Relaxed crystal structures

Ba2RuO3 (Immm), relaxed in r2SCAN:
{"group": "Immm", "cell": {"a": 3.866, "b": 4.017, "c": 13.557}, "sites": [["Ba", "4i", 0, 0, 0.352], ["Ru", "2a", 0, 0, 0], ["O", "2b", 0, 0.5, 0.5], ["O", "4i", 0, 0, 0.1554]]}

K2CrO3 (C2/c), relaxed in r2SCAN:
{"group": "C2/c", "cell": {"a": 9.863, "b": 6.963, "c": 5.384, "beta": 96.64}, "sites": [["K", "8f", 0.1612, 0.1424, 0.2181], ["Cr", "4e", 0, 0.5763, 0.25], ["O", "4e", 0, 0.8259, 0.25], ["O", "8f", 0.1212, 0.461, 0.4776]]}

K2CrO3 (Cmc21), relaxed in r2SCAN:
{"group": "Cmc2_1", "cell": {"a": 11.724, "b": 6.874, "c": 5.403}, "sites": [["K", "8b", 0.1595, 0.3322, 0], ["Cr", "4a", 0, 0.1499, 0.5339], ["O", "8b", 0.1229, 0.2838, 0.4915], ["O", "4a", 0, 0.0782, 0.8637]]}

Cs2CoO3 (Cmce), relaxed in r2SCAN:
{"group": "Cmce", "cell": {"a": 5.987, "b": 12.588, "c": 13.77}, "sites": [["Cs", "8f", 0, 0.0562, 0.1395], ["Cs", "8f", 0, 0.1381, 0.574], ["Co", "8f", 0, 0.2391, 0.3238], ["O", "8e", 0.25, 0.2643, 0.25], ["O", "8f", 0, 0.104, 0.3565], ["O", "8f", 0, 0.1769, 0.9247]]}

Na2VO3 (Pnma), relaxed in r2SCAN:
{"group": "Pnma", "cell": {"a": 5.28, "b": 9.18, "c": 5.997}, "sites": [["Na", "8d", 0.2351, 0.0799, 0.1057], ["V", "4c", 0.281, 0.25, 0.6459], ["O", "4c", 0.3617, 0.25, 0.373], ["O", "8d", 0.0103, 0.115, 0.716]]}

Na2VO3 (C2/m), relaxed in r2SCAN:
{"group": "C2/m", "cell": {"a": 5.335, "b": 9.073, "c": 5.638, "beta": 109.55}, "sites": [["V", "4g", 0, 0.171, 0], ["Na", "2b", 0, 0.5, 0], ["Na", "2c", 0, 0, 0.5], ["Na", "4h", 0, 0.6575, 0.5], ["O", "4i", 0.1892, 0, 0.2034], ["O", "8j", 0.2485, 0.309, 0.2016]]}

K2MnO3 (Cmcm), relaxed in r2SCAN:
{"group": "Cmcm", "cell": {"a": 9.849, "b": 6.85, "c": 5.365}, "sites": [["K", "8g", 0.1621, 0.146, 0.25], ["Mn", "4c", 0, 0.5677, 0.25], ["O", "4c", 0, 0.822, 0.25], ["O", "8e", 0.3741, 0, 0]]}

Li2VO3 (C2/m), relaxed in r2SCAN:
{"group": "C2/m", "cell": {"a": 5.025, "b": 8.547, "c": 5.079, "beta": 110.62}, "sites": [["V", "4g", 0, 0.1713, 0], ["Li", "2b", 0, 0.5, 0], ["Li", "2c", 0, 0, 0.5], ["Li", "4h", 0, 0.66, 0.5], ["O", "4i", 0.2181, 0, 0.229], ["O", "8j", 0.2503, 0.3216, 0.2281]]}
